Relaxed point defects in Ga3AlP4 (I-42m)

Each is one defect in a periodic cell, named by the atoms that it adds and removes. Nearby atoms may have rearranged, and its site needn't be the most stable one. Unless it was free, the lattice is the bulk crystal's, which may come from another functional.

One interstitial Be atom (Al16BeGa48P64, charge +2), relaxed in r2SCAN:
129
Lattice="0 -10.9183 -10.918 -10.9183 0 -10.918 10.9183 0 -10.918" pbc="T T T"
Ga 2.731 -10.915 -30.016
P 1.365 -9.547 -28.661
Al 0.005 -10.915 -27.298
Ga 2.731 -8.194 -27.292
P -1.374 -9.55 -25.928
P 4.101 -9.549 -25.931
P 1.364 -6.807 -25.929
Ga -8.187 -10.914 -24.561
Ga 2.731 -10.914 -24.576
Ga 0.043 -8.229 -24.601
P -4.103 -9.567 -23.214
P 1.366 -9.555 -23.183
P 6.823 -9.548 -23.197
P -1.398 -6.784 -23.166
P 4.105 -6.818 -23.198
P 1.38 -4.08 -23.217
Ga 5.459 -10.897 -21.831
Al -2.726 -8.272 -21.838
Al 2.75 -8.186 -21.84
Be -2.731 -5.465 -21.838
Ga 0.104 -5.456 -21.829
P -6.823 -9.551 -20.485
P -1.35 -9.565 -20.457
P 4.096 -9.548 -20.463
P 9.554 -9.546 -20.474
P -4.056 -6.79 -20.507
P 1.385 -6.838 -20.454
P 6.828 -6.821 -20.473
P -1.399 -4.122 -20.507
P 4.101 -4.091 -20.473
P 1.368 -1.361 -20.485
Ga 2.731 -10.914 -19.104
Ga 8.192 -10.896 -19.105
Ga -5.499 -8.228 -19.067
Ga 0.01 -8.198 -19.097
Ga 5.466 -8.179 -19.109
Ga 2.75 -5.452 -19.104
Ga 0.041 -2.685 -19.068
Ga -2.728 -5.454 -19.003
P 1.373 -9.551 -17.734
P -4.077 -9.547 -17.744
P 6.822 -9.546 -17.74
P -6.823 -6.808 -17.741
P -1.349 -6.84 -17.725
P 4.095 -6.826 -17.739
P 9.552 -6.82 -17.745
P -4.107 -4.07 -17.723
P 1.367 -4.102 -17.742
P 6.83 -4.091 -17.744
P -1.378 -1.363 -17.743
P 4.098 -1.366 -17.743
Al -5.46 -10.915 -16.381
Al 0.003 -10.915 -16.377
Al 5.461 -10.914 -16.377
Ga -2.73 -8.188 -16.356
Ga 2.732 -8.184 -16.371
Ga 8.195 -8.187 -16.391
Al -5.459 -5.456 -16.361
Al 0.004 -5.456 -16.362
Al 5.462 -5.454 -16.394
Ga -8.187 -2.725 -16.371
Ga -2.724 -2.723 -16.355
Ga 2.732 -2.718 -16.375
P 4.093 -9.554 -15.013
P -1.357 -9.549 -15.012
P -4.092 -6.819 -15.009
P 1.367 -6.825 -15.01
P 6.812 -6.838 -15.027
P -6.822 -4.087 -15.01
P -1.363 -4.093 -15.009
P 4.099 -4.104 -15.011
P 9.573 -4.074 -15.028
P -4.099 -1.363 -15.012
P 1.364 -1.362 -15.013
P 6.837 -1.361 -15.009
Ga 5.454 -8.196 -13.652
Ga 8.191 -5.454 -13.75
Ga 5.42 -2.683 -13.683
Ga -2.729 -10.896 -13.647
Ga -5.454 -8.183 -13.645
Ga -0.001 -8.182 -13.64
Ga -8.168 -5.461 -13.647
Ga -2.728 -5.456 -13.641
Ga 2.713 -5.45 -13.647
Ga -5.454 -2.73 -13.641
Ga -0.002 -2.727 -13.646
Ga -2.726 -0.016 -13.648
P 1.366 -9.551 -12.284
P -1.362 -6.816 -12.281
P 4.083 -6.83 -12.297
P -4.093 -4.095 -12.281
P 1.358 -4.091 -12.281
P -6.82 -1.359 -12.284
P -1.362 -1.364 -12.279
P 4.097 -1.356 -12.267
P 9.566 -1.344 -12.294
P 6.86 -4.126 -12.248
Ga 0.002 -10.899 -10.915
Al -2.727 -8.179 -10.922
Al 2.717 -8.184 -10.918
Ga -5.45 -5.455 -10.913
Ga -0.005 -5.455 -10.915
Ga 5.358 -5.453 -10.91
Al -8.171 -2.726 -10.919
Al -2.728 -2.733 -10.92
Al 2.714 -2.724 -10.922
Al 8.189 -2.641 -10.919
Ga -5.456 -0.012 -10.915
Ga 0.003 -0.016 -10.913
P 1.361 -6.821 -9.555
P -1.364 -4.091 -9.554
P -4.09 -1.366 -9.556
P 4.078 -4.071 -9.534
P 1.368 -1.363 -9.545
P 6.814 -1.345 -9.539
Ga -0.003 -8.183 -8.19
Ga -2.728 -5.455 -8.195
Ga 2.712 -5.459 -8.187
Ga -5.453 -2.729 -8.191
Ga -0.004 -2.731 -8.19
Ga 5.453 -2.711 -8.178
Ga -2.728 -0.015 -8.187
P 1.37 -4.083 -6.822
P -1.36 -1.363 -6.82
P 4.09 -1.359 -6.816
Al 0.004 -5.457 -5.479
Ga -2.732 -2.724 -5.472
P 1.37 -1.357 -4.095
Ga 0.009 -2.713 -2.733

One interstitial Be atom (Al16BeGa48P64, charge +1, atomic moments summing to 0.5 μB), relaxed in r2SCAN:
129
Lattice="0 -10.9183 -10.918 -10.9183 0 -10.918 10.9183 0 -10.918" pbc="T T T"
Ga -2.723 -10.91 -30.012
Ga -0.002 -8.188 -30.019
P 1.365 -9.549 -28.653
Al -5.457 -10.916 -27.289
Ga -2.724 -8.194 -27.301
Ga 2.733 -8.192 -27.287
P -1.369 -9.556 -25.927
P 4.098 -9.551 -25.922
P 1.37 -6.812 -25.926
Ga -8.188 -10.917 -24.559
Ga -5.462 -8.194 -24.556
Ga 0.026 -8.21 -24.595
Ga 5.463 -8.187 -24.557
P -4.102 -9.568 -23.199
P 1.361 -9.553 -23.188
P 6.822 -9.554 -23.191
P -1.39 -6.793 -23.169
P 4.102 -6.821 -23.192
P 1.385 -4.081 -23.206
Be -2.733 -5.464 -21.859
Ga -10.911 -10.908 -21.824
Ga 5.458 -10.911 -21.829
Al -2.727 -8.25 -21.833
Al -8.201 -8.195 -21.826
Al 2.742 -8.191 -21.836
Ga 0.091 -5.458 -21.827
P -6.83 -9.557 -20.466
P -1.359 -9.563 -20.454
P 4.094 -9.554 -20.463
P 9.554 -9.553 -20.466
P -4.051 -6.78 -20.509
P 6.827 -6.825 -20.468
P -1.408 -4.135 -20.51
P 4.098 -4.092 -20.465
P 1.371 -1.361 -20.467
P 1.386 -6.836 -20.449
Ga 2.73 -10.917 -19.099
Ga -5.485 -8.21 -19.089
Ga 0.001 -8.191 -19.094
Ga 5.462 -8.186 -19.104
Ga -8.201 -5.464 -19.092
Ga 2.743 -5.451 -19.092
Ga -5.46 -2.723 -19.093
Ga 0.027 -2.711 -19.089
Ga 5.461 -2.728 -19.101
Ga 2.728 0 -19.096
Ga -2.729 -5.457 -19.016
P 1.366 -9.551 -17.734
P 6.823 -9.551 -17.736
P -4.093 -9.548 -17.736
P -6.825 -6.822 -17.735
P -1.355 -6.839 -17.712
P 4.094 -6.829 -17.734
P 9.551 -6.824 -17.738
P -4.104 -4.077 -17.712
P 1.367 -4.096 -17.733
P 6.827 -4.092 -17.738
P -1.365 -1.369 -17.738
P 4.094 -1.367 -17.735
Al -5.461 -10.914 -16.375
Ga -2.736 -8.196 -16.355
Ga 2.731 -8.19 -16.367
Al -5.464 -5.461 -16.363
Al 0.006 -5.455 -16.361
Al 5.455 -5.455 -16.386
Ga -8.189 -2.727 -16.367
Ga -2.722 -2.72 -16.356
Ga 2.726 -2.724 -16.37
Al 0.003 -0.003 -16.377
P -1.361 -9.556 -15.007
P 4.097 -9.552 -15.006
P -4.095 -6.821 -15.004
P 1.364 -6.829 -15.007
P 6.81 -6.838 -15.026
P -6.822 -4.089 -15.008
P -1.364 -4.095 -15.004
P 4.088 -4.104 -15.011
P 9.569 -4.078 -15.025
P -4.096 -1.362 -15.005
P 1.361 -1.364 -15.004
P 6.829 -1.36 -15.008
Ga 8.188 -5.457 -13.738
Ga 5.434 -2.709 -13.68
Ga -2.731 -10.906 -13.642
Ga -0.002 -8.189 -13.638
Ga -8.171 -5.459 -13.644
Ga -2.73 -5.458 -13.637
Ga 2.711 -5.456 -13.644
Ga -10.915 -2.72 -13.639
Ga -5.458 -2.728 -13.638
Ga -0.003 -2.73 -13.64
Ga -2.727 -0.01 -13.642
Ga 2.73 0.001 -13.647
P 1.365 -9.555 -12.278
P -1.363 -6.822 -12.276
P 4.073 -6.833 -12.288
P -4.095 -4.094 -12.276
P 1.358 -4.095 -12.273
P 6.85 -4.123 -12.25
P -6.822 -1.36 -12.278
P -1.363 -1.363 -12.273
P 4.1 -1.365 -12.271
P 9.562 -1.348 -12.28
Al -2.727 -8.187 -10.915
Ga -5.453 -5.456 -10.908
Ga -0.005 -5.459 -10.906
Ga 5.368 -5.456 -10.91
Al -8.175 -2.721 -10.909
Al -2.731 -2.73 -10.913
Al 2.719 -2.725 -10.918
Al 8.186 -2.669 -10.915
Ga -5.465 -0.007 -10.905
Ga 0.001 -0.006 -10.91
P 1.363 -6.824 -9.546
P -1.366 -4.091 -9.548
P 4.075 -4.079 -9.53
P -4.094 -1.364 -9.548
P 1.365 -1.363 -9.546
P 6.819 -1.353 -9.537
Ga -2.729 -5.458 -8.188
Ga -0.003 -2.729 -8.184
Ga -2.736 -0.006 -8.176
P 1.366 -4.087 -6.816
P -1.365 -1.364 -6.817
P 4.093 -1.363 -6.815
Al 0.004 -5.461 -5.468
Ga -2.735 -2.722 -5.463
Al 0.001 0 -5.455
P 1.365 -1.363 -4.088

One interstitial N atom (Al6Ga18NP24, charge -3), loosely relaxed in r2SCAN:
49
Lattice="2.7296 -8.1887 -5.459 2.7296 8.1887 -5.459 8.1887 -2.7296 5.459" pbc="T T T"
Ga 5.527 -2.73 -8.173
Ga 8.149 0.026 -8.199
P 9.564 -1.339 -6.853
P 6.856 -4.111 -6.81
P 4.091 -1.372 -6.813
P 6.805 1.373 -6.793
P 4.12 4.112 -6.842
Al 5.375 -5.472 -5.505
Ga 8.202 -2.685 -5.471
Ga 2.769 2.747 -5.469
Ga 2.739 -2.712 -5.364
Al 5.437 -0.002 -5.445
P 6.654 -6.812 -4.126
P 4.146 -4.059 -4.071
P 9.582 -3.905 -4.088
P 6.807 -1.368 -4.118
P 12.308 -1.349 -4.073
P 4.046 1.33 -4.117
P 9.563 1.374 -4.108
P 6.8 4.098 -4.14
P 4.097 6.834 -4.096
Ga 8.432 -5.686 -2.981
Ga 8.182 0.004 -2.793
Ga 5.423 2.725 -2.831
Ga 2.763 -5.427 -2.746
Ga 5.499 -2.722 -2.651
Ga 10.928 -2.659 -2.688
Ga 10.869 2.764 -2.682
Ga 8.193 5.347 -2.681
Ga 2.707 0.017 -2.646
P 6.797 1.373 -1.574
P 6.91 -4.177 -1.447
P 1.259 1.417 -1.431
P 4.16 -1.292 -1.318
P 9.53 -1.324 -1.336
P 9.597 -6.811 -1.201
P 9.449 3.975 -1.23
Al 8.207 -8.183 0.024
Ga 5.499 -5.417 -0.036
Al 8.175 -2.807 -0.02
Al 2.764 -2.671 -0.036
Ga 5.673 0.2 0.194
Al 7.93 2.462 0.25
N 6.848 1.358 1.312
P 9.554 -4.08 1.414
P 6.799 -1.579 1.365
P 9.732 1.373 1.38
Ga 7.966 0.19 2.486
Ga 8.167 -2.741 5.419

One interstitial N atom (Al6Ga18NP24, charge -1), loosely relaxed in r2SCAN:
49
Lattice="2.7296 -8.1887 -5.459 2.7296 8.1887 -5.459 8.1887 -2.7296 5.459" pbc="T T T"
Ga 5.455 0.014 -10.902
Ga 5.443 -2.745 -8.204
Ga 8.178 -0.222 -8.187
P 4.075 -1.37 -6.858
N 6.916 0.277 -6.898
P 4.044 4.159 -6.858
P 6.826 -4.111 -6.831
P 9.615 -1.41 -6.78
P 6.539 1.881 -6.55
Al 5.62 -0.083 -5.616
Ga 2.808 2.699 -5.46
Al 5.443 -5.443 -5.445
Ga 8.208 -2.757 -5.448
P 4.073 6.746 -4.17
P 9.566 -4.126 -4.086
P 4.1 -4.006 -4.147
P 6.85 -1.39 -4.081
P 12.294 -1.333 -4.085
P 4.156 1.27 -4.139
P 9.531 1.411 -4.11
P 6.739 -6.836 -4.023
P 6.826 4.185 -4.037
Ga 2.689 -5.295 -2.8
Ga 5.454 2.713 -2.772
Ga 8.166 -5.456 -2.715
Ga 5.472 -2.695 -2.72
Ga 10.929 -2.717 -2.736
Ga 2.741 0.044 -2.727
Ga 8.183 0.016 -2.74
P 9.545 -6.807 -1.355
P 6.871 -4.02 -1.36
P 4.09 -1.348 -1.357
P 9.587 -1.329 -1.382
P 6.807 1.362 -1.357
P 1.351 1.374 -1.347
P 9.548 4.111 -1.347
Al 8.183 -8.165 0.016
Ga 10.902 -5.399 -0.03
Ga 5.503 -5.28 0.048
Al 2.731 -2.745 -0.038
Al 8.22 -2.663 -0.004
Ga 5.42 0.025 0.035
Al 8.2 2.707 0.001
P 9.571 1.322 1.346
P 9.544 -4.055 1.367
P 6.819 -1.343 1.375
Ga 8.153 -5.404 2.727
Ga 8.187 0.013 2.741
Ga 5.484 -2.706 2.773

One interstitial N atom (Al6Ga18NP24, charge +1, atomic moments summing to 1.1 μB), loosely relaxed in r2SCAN:
49
Lattice="2.7296 -8.1887 -5.459 2.7296 8.1887 -5.459 8.1887 -2.7296 5.459" pbc="T T T"
Ga 5.461 2.745 -8.158
Ga 5.471 -2.734 -8.12
Ga 8.159 -0.012 -8.119
P 6.825 -4.145 -6.773
P 4.081 -1.372 -6.777
P 9.548 -1.387 -6.786
P 6.808 1.374 -6.781
P 4.115 4.141 -6.804
Ga 8.225 -2.795 -5.46
Al 5.445 -5.487 -5.374
Ga 13.582 -2.804 -5.387
Ga 2.73 -2.723 -5.381
Al 5.446 0.003 -5.449
P 6.811 -1.429 -4.152
P 4.015 1.358 -4.148
P 9.614 1.383 -4.149
P 6.829 4.165 -4.141
P 6.794 -6.791 -3.951
P 4.114 -4.071 -4.029
P 9.526 -4.066 -3.976
P 12.275 -1.363 -4.046
P 4.094 6.807 -4.04
Ga 8.353 -0.175 -2.972
Ga 5.262 2.907 -2.972
Ga 5.483 -2.699 -2.666
Ga 10.924 -2.71 -2.666
Ga 2.733 0.037 -2.66
Ga 10.89 2.738 -2.678
Ga 8.176 -5.43 -2.615
Ga 8.177 5.395 -2.632
P 6.914 1.473 -1.992
P 9.587 -6.81 -1.317
P 6.826 -4.052 -1.284
P 9.531 -1.325 -1.328
P 4.216 -1.225 -1.307
P 1.346 1.309 -1.246
P 9.438 3.957 -1.243
N 6.837 1.354 -0.372
Al 8.233 -8.211 -0.013
Ga 5.45 -5.448 0.003
Al 2.765 -2.621 -0.027
Ga 10.894 0.071 -0.018
Al 8.197 -2.705 0.08
Ga 5.507 0.039 0.292
Al 8.085 2.607 0.266
P 9.557 -4.075 1.441
P 6.855 -1.416 1.52
P 9.593 1.318 1.487
Ga 8.23 -0.033 2.846

One interstitial N atom (Al6Ga18NP24, charge -2, atomic moments summing to 0.7 μB), loosely relaxed in r2SCAN:
49
Lattice="2.7296 -8.1887 -5.459 2.7296 8.1887 -5.459 8.1887 -2.7296 5.459" pbc="T T T"
Ga 8.137 0.023 -8.185
Ga 5.535 -2.715 -8.15
P 9.554 -1.342 -6.857
P 6.859 -4.092 -6.781
P 4.104 -1.347 -6.815
P 6.802 1.381 -6.797
P 4.126 4.112 -6.839
Al 5.364 -5.469 -5.525
Ga 8.204 -2.661 -5.453
Ga 2.796 2.748 -5.453
Ga 2.729 -2.716 -5.441
Al 5.45 0.012 -5.431
P 6.637 -6.819 -4.136
P 4.115 -4.062 -4.105
P 9.591 -3.888 -4.079
P 6.816 -1.346 -4.089
P 12.303 -1.329 -4.096
P 4.076 1.34 -4.083
P 9.563 1.367 -4.101
P 6.801 4.076 -4.108
P 4.097 6.835 -4.095
Ga 8.354 -5.616 -3.022
Ga 2.758 -5.426 -2.751
Ga 5.435 2.724 -2.75
Ga 5.473 -2.72 -2.682
Ga 10.942 -2.637 -2.687
Ga 2.703 0 -2.68
Ga 8.202 -0.002 -2.738
Ga 10.877 2.753 -2.685
Ga 8.184 5.341 -2.665
P 6.877 -4.171 -1.461
P 6.827 1.372 -1.45
P 1.258 1.398 -1.445
P 9.567 -6.807 -1.334
P 4.143 -1.308 -1.323
P 9.554 -1.327 -1.311
P 9.47 3.985 -1.234
Al 8.197 -8.176 -0.016
Ga 5.493 -5.427 -0.028
Al 8.174 -2.819 -0.041
Al 2.762 -2.692 -0.01
Ga 5.586 0.11 0.204
Al 8.016 2.534 0.279
N 6.852 1.367 1.265
P 9.548 -4.107 1.383
P 6.789 -1.595 1.358
P 9.749 1.373 1.4
Ga 8.027 0.11 2.458
Ga 8.168 -2.737 5.427

One interstitial N atom (Al6Ga18NP24, atomic moments summing to 0.5 μB), loosely relaxed in r2SCAN:
49
Lattice="2.7296 -8.1887 -5.459 2.7296 8.1887 -5.459 8.1887 -2.7296 5.459" pbc="T T T"
Ga 5.462 2.747 -8.165
Ga 5.487 -2.744 -8.103
Ga 8.15 -0.012 -8.108
P 6.838 -4.158 -6.783
P 4.088 -1.361 -6.784
P 9.542 -1.396 -6.785
P 6.801 1.38 -6.774
P 4.111 4.146 -6.818
Al 5.455 -5.488 -5.381
Ga 8.211 -2.802 -5.446
Ga 13.581 -2.813 -5.391
Ga 2.733 -2.715 -5.394
Al 5.441 0.004 -5.438
P 6.821 -1.425 -4.161
P 4.008 1.37 -4.16
P 9.628 1.379 -4.178
P 12.274 -1.364 -4.054
P 6.814 4.168 -4.149
P 4.117 -4.069 -4.038
P 9.542 -4.057 -3.975
P 4.097 6.802 -4.042
P 6.78 -6.799 -3.942
Ga 8.293 -0.09 -2.945
Ga 5.327 2.837 -2.926
Ga 5.488 -2.684 -2.674
Ga 10.911 -2.69 -2.651
Ga 2.744 0.04 -2.674
Ga 10.879 2.739 -2.696
Ga 8.18 -5.425 -2.63
Ga 8.169 5.376 -2.63
P 6.882 1.44 -1.946
P 9.597 -6.814 -1.335
P 6.826 -4.051 -1.293
P 9.513 -1.302 -1.349
P 4.221 -1.214 -1.305
P 1.348 1.308 -1.253
P 9.43 3.94 -1.237
N 6.84 1.33 -0.311
Al 8.236 -8.206 -0.026
Ga 5.452 -5.438 0.013
Al 2.775 -2.623 -0.034
Ga 10.893 0.065 -0.023
Al 8.193 -2.686 0.065
Ga 5.524 0.051 0.309
Al 8.064 2.574 0.275
P 9.553 -4.067 1.426
P 6.847 -1.434 1.534
P 9.616 1.329 1.484
Ga 8.243 -0.032 2.824

One interstitial Mg atom (Al6Ga18MgP24), relaxed in r2SCAN:
49
Lattice="2.7296 -8.1887 -5.459 2.7296 8.1887 -5.459 8.1887 -2.7296 5.459" pbc="T T T"
Ga 5.499 -2.725 -8.167
Ga 8.063 0.255 -7.885
P 9.589 -1.345 -6.87
P 4.014 4.038 -6.906
P 6.849 -4.091 -6.792
P 4.123 -1.353 -6.825
P 6.576 1.559 -6.664
Al 5.345 5.376 -5.569
Ga 2.757 -2.711 -5.47
Ga 8.229 -2.7 -5.471
Ga 2.809 -8.192 -5.384
Al 5.487 -5.461 -5.435
Al 5.396 0.01 -5.384
P 9.558 1.383 -4.189
P 6.856 -6.852 -4.082
P 4.101 -4.084 -4.094
P 9.583 -4.079 -4.117
P 6.837 -1.354 -4.105
P 12.275 -1.376 -4.127
P 6.813 4.188 -4.099
P 4.065 1.38 -4.039
P 4.182 6.841 -4.038
Ga 2.673 -5.432 -2.784
Ga 8.264 0.004 -2.798
Ga 5.458 2.793 -2.752
Ga 8.22 -5.447 -2.739
Ga 5.467 -2.717 -2.726
Ga 10.933 -2.724 -2.719
Ga 2.717 0.02 -2.682
Ga 8.314 5.252 -2.462
P 6.971 1.474 -1.495
P 9.58 -6.802 -1.372
P 6.827 -4.098 -1.378
P 9.542 -1.371 -1.371
P 4.108 -1.355 -1.33
P 1.364 1.376 -1.323
P 9.782 3.954 -1.254
Ga 5.618 0.182 -0.15
Al 8.208 -8.174 -0.044
Ga 5.417 -5.386 0.013
Al 8.175 -2.728 0.005
Ga 10.902 -0.024 0.007
Al 8.257 2.729 0.036
P 9.579 -4.08 1.356
P 6.799 -1.363 1.391
P 9.581 1.348 1.395
Mg 4.141 -1.29 1.479
Ga 8.212 -5.495 2.647
Ga 8.201 0 2.753

One interstitial Mg atom (Al6Ga18MgP24, charge -2), loosely relaxed in r2SCAN:
49
Lattice="2.7296 -8.1887 -5.459 2.7296 8.1887 -5.459 8.1887 -2.7296 5.459" pbc="T T T"
Ga 5.512 -2.739 -8.189
Ga 8.028 0.157 -7.934
P 4.11 -1.365 -6.861
P 9.572 -1.357 -6.948
P 3.989 3.996 -6.934
P 6.846 -4.112 -6.809
P 6.61 1.529 -6.717
Al 5.339 5.353 -5.637
Ga 2.745 -2.717 -5.466
Ga 8.231 -2.691 -5.5
Al 5.479 -5.469 -5.435
Al 5.391 0.006 -5.42
Ga 8.124 2.806 -5.433
Ga 2.806 8.142 -5.411
P 12.263 -1.395 -4.166
P 9.541 1.356 -4.203
P 4.095 -4.1 -4.121
P 9.568 -4.088 -4.141
P 6.804 -1.374 -4.138
P 4.034 1.349 -4.072
P 6.78 4.194 -4.118
P 4.193 6.812 -4.083
P 6.719 -6.765 -3.96
Ga 2.675 -5.457 -2.812
Ga 8.195 0.012 -2.812
Ga 5.455 2.765 -2.778
Ga 8.184 -5.397 -2.694
Ga 5.415 -2.712 -2.718
Ga 10.906 -2.726 -2.747
Ga 2.702 -0.03 -2.68
Ga 8.291 5.219 -2.477
P 6.893 1.43 -1.525
P 9.552 -6.801 -1.366
P 6.789 -4.06 -1.352
P 4.036 -1.411 -1.366
P 9.505 -1.375 -1.396
P 1.386 1.355 -1.311
P 9.767 3.907 -1.26
Al 8.173 -8.201 -0.066
Al 8.156 -2.725 0.007
Ga 10.881 -0.05 -0.008
Al 8.215 2.673 0.005
Ga 6.331 0.876 0.782
Mg 4.33 -1.135 1.168
P 9.552 -4.089 1.326
P 9.597 1.326 1.384
P 6.865 -1.486 1.507
Ga 8.197 -5.509 2.628
Ga 8.219 -0.009 2.789

One interstitial Mg atom (Al6Ga18MgP24, charge -1, atomic moments summing to 0.3 μB), relaxed in r2SCAN:
49
Lattice="2.7296 -8.1887 -5.459 2.7296 8.1887 -5.459 8.1887 -2.7296 5.459" pbc="T T T"
Ga 5.554 -0.007 -10.822
Ga 5.495 -2.737 -8.171
Ga 8.004 0.283 -7.907
P 9.572 -1.336 -6.88
P 4.008 4.032 -6.901
P 6.836 -4.111 -6.795
P 4.117 -1.362 -6.831
P 6.568 1.556 -6.608
Al 5.357 5.391 -5.583
Ga 2.755 -2.715 -5.452
Ga 8.221 -2.71 -5.485
Al 5.472 -5.471 -5.405
Al 5.385 -0.003 -5.369
Ga 8.154 2.805 -5.411
P 9.589 1.376 -4.201
P 6.814 -6.868 -4.068
P 4.104 -4.086 -4.074
P 9.57 -4.105 -4.128
P 6.834 -1.368 -4.112
P 12.278 -1.381 -4.121
P 6.818 4.218 -4.101
P 4.047 1.375 -4.042
P 4.191 6.823 -4.039
Ga 2.687 -5.447 -2.762
Ga 8.279 -0.004 -2.836
Ga 5.461 2.806 -2.784
Ga 8.192 -5.466 -2.744
Ga 5.465 -2.704 -2.697
Ga 10.924 -2.744 -2.731
Ga 2.714 0.025 -2.66
Ga 8.349 5.274 -2.477
P 7.028 1.517 -1.601
P 9.584 -6.804 -1.384
P 6.821 -4.109 -1.373
P 9.529 -1.388 -1.384
P 4.124 -1.324 -1.308
P 1.361 1.378 -1.31
P 9.777 3.966 -1.236
Al 8.221 -8.186 -0.057
Ga 5.699 0.283 -0.127
Al 8.163 -2.74 0.016
Ga 10.887 -0.038 0
Al 8.252 2.718 0.016
P 9.576 -4.073 1.364
P 6.804 -1.388 1.397
P 9.569 1.334 1.386
Mg 4.162 -1.253 1.455
Ga 8.206 -5.484 2.66
Ga 8.2 -0.018 2.752

One interstitial Mg atom (Al6Ga18MgP24, charge +1, atomic moments summing to 0.4 μB), relaxed in r2SCAN:
49
Lattice="2.7296 -8.1887 -5.459 2.7296 8.1887 -5.459 8.1887 -2.7296 5.459" pbc="T T T"
Ga 5.489 -0.008 -10.884
Ga 5.453 -2.725 -8.179
Ga 8.197 -0.017 -8.165
Ga 5.458 2.725 -8.192
P 6.813 -4.084 -6.812
P 4.104 -1.353 -6.833
P 9.56 -1.367 -6.807
P 6.833 1.371 -6.836
P 4.08 4.08 -6.837
Ga 2.747 -2.717 -5.488
Ga 8.184 -2.726 -5.457
Al 5.471 0.011 -5.471
Al 5.425 5.423 -5.452
Al 5.517 -5.455 -5.423
Ga 8.137 2.722 -5.42
P 6.868 -6.831 -4.063
P 4.082 -4.115 -4.126
P 9.561 -4.119 -4.109
P 6.817 -1.359 -4.101
P 12.291 -1.367 -4.111
P 4.105 1.374 -4.11
P 9.552 1.374 -4.107
P 6.806 4.098 -4.071
P 4.103 6.807 -4.081
Ga 5.423 -2.726 -2.788
Ga 2.734 -0.02 -2.807
Ga 10.93 -2.73 -2.738
Ga 8.197 -0.003 -2.74
Ga 5.438 2.747 -2.709
Ga 8.063 -5.282 -2.539
P 3.995 -1.449 -1.462
P 9.642 4.169 -1.453
P 9.558 -6.816 -1.384
P 9.552 -1.373 -1.384
P 6.83 1.374 -1.355
P 6.68 -3.968 -1.265
P 1.519 1.258 -1.279
Ga 5.332 -0.124 -0.158
Al 8.305 2.856 -0.121
Al 8.193 -8.186 0
Al 8.18 -2.678 0.007
Ga 10.908 -0.011 -0.017
P 9.546 -4.094 1.303
P 6.822 -1.311 1.375
Mg 6.794 1.343 1.434
P 9.529 1.369 1.354
Ga 8.23 -5.468 2.686
Ga 5.439 -2.693 2.718
Ga 8.344 -0.131 2.919
